Relaxed structures from a DFT study of a free-standing 0.68 nm thick (110) film of Ir (Fm-3m); 5 atomic layers, with 9.5 Cl atoms/nm² adsorbed in an ordered layer on the top face

They can include metastable forms, forms that only their symmetry keeps from distorting, and reference structures, such as a clean host or a free molecule. Many lattices were held, and may come from another functional.

A film (1 Cl and 5 Ir atoms), relaxed in PBEsol:
6
Lattice="2.724 0 0 0 3.8524 0 0 0 20.4" pbc="T T F"
Ir 0.08 0.152 7.561
Ir 1.442 2.078 8.662
Ir 0.082 0.151 10.186
Ir 1.444 2.08 11.537
Ir 0.082 0.149 12.783
Cl 0.079 0.226 15.017

A film (1 Cl and 5 Ir atoms), relaxed in PBEsol:
6
Lattice="2.724 0 0 0 3.8524 0 0 0 20.4" pbc="T T F"
Ir 2.692 0.271 7.498
Ir 1.33 2.197 8.592
Ir 2.691 0.271 10.107
Ir 1.329 2.197 11.421
Ir 2.692 0.271 12.702
Cl 1.329 0.271 14.663

A film (1 Cl and 5 Ir atoms), relaxed in PBEsol:
6
Lattice="2.724 0 0 0 3.8524 0 0 0 20.4" pbc="T T F"
Ir 0.008 0.005 7.6
Ir 1.37 1.931 8.701
Ir 0.008 0.005 10.228
Ir 1.37 1.931 11.578
Ir 0.008 0.005 12.825
Cl 0.008 0.005 15.06

A film (1 Cl and 5 Ir atoms), relaxed in r2SCAN:
6
Lattice="2.724 0 0 0 3.8524 0 0 0 20.4" pbc="T T F"
Ir 0.008 0.005 7.569
Ir 1.37 1.931 8.677
Ir 0.008 0.005 10.226
Ir 1.37 1.931 11.594
Ir 0.008 0.005 12.84
Cl 0.008 0.005 15.088

A film (1 Cl and 5 Ir atoms, net moment 1.2 μB), relaxed in r2SCAN:
6
Lattice="2.724 0 0 0 3.8524 0 0 0 20.4" pbc="T T F"
Ir 0.008 0.005 7.56
Ir 1.37 1.931 8.695
Ir 0.008 0.005 10.223
Ir 1.37 1.931 11.593
Ir 0.008 0.005 12.837
Cl 0.008 0.005 15.084

A film (1 Cl and 5 Ir atoms), relaxed in PBEsol:
6
Lattice="2.724 0 0 0 3.8524 0 0 0 20.4" pbc="T T F"
Ir 0.154 0.006 7.531
Ir 1.516 1.932 8.643
Ir 0.154 0.006 10.129
Ir 1.516 1.932 11.438
Ir 0.154 0.006 12.757
Cl 0.154 1.932 14.314

A film (1 Cl and 5 Ir atoms), relaxed in r2SCAN:
6
Lattice="2.724 0 0 0 3.8524 0 0 0 20.4" pbc="T T F"
Ir 0.154 0.006 7.504
Ir 1.516 1.932 8.595
Ir 0.154 0.006 10.124
Ir 1.516 1.932 11.447
Ir 0.154 0.006 12.766
Cl 0.154 1.932 14.375

A film (1 Cl and 5 Ir atoms, net moment 0.7 μB), relaxed in r2SCAN:
6
Lattice="2.724 0 0 0 3.8524 0 0 0 20.4" pbc="T T F"
Ir 0.154 0.006 7.5
Ir 1.516 1.932 8.601
Ir 0.154 0.006 10.121
Ir 1.516 1.932 11.448
Ir 0.154 0.006 12.765
Cl 0.154 1.932 14.377
